Relaxed surfaces of TaC2V2Ge2 (P-3m1)

Miller indices refer to the conventional cell with roughly a = 3.0 Å, c = 10.9 Å. A slab's termination, or an adsorbate's site, needn't be the most stable one. Unless it was free, the lattice is the bulk crystal's, which may come from another functional.

A (0001) slab (2 C, 2 Ge, 1 Ta and 2 V atoms), relaxed in PBEsol:
7
Lattice="3.0532 0 0 -1.5266 2.6441 0 0 0 23.3396" pbc="T T F"
Ge 0 0 7.167
V 0 1.763 9.326
C 1.527 0.881 10.321
Ta 0 0 11.67
C 0 1.763 13.018
V 1.527 0.881 14.013
Ge 0 0 16.172
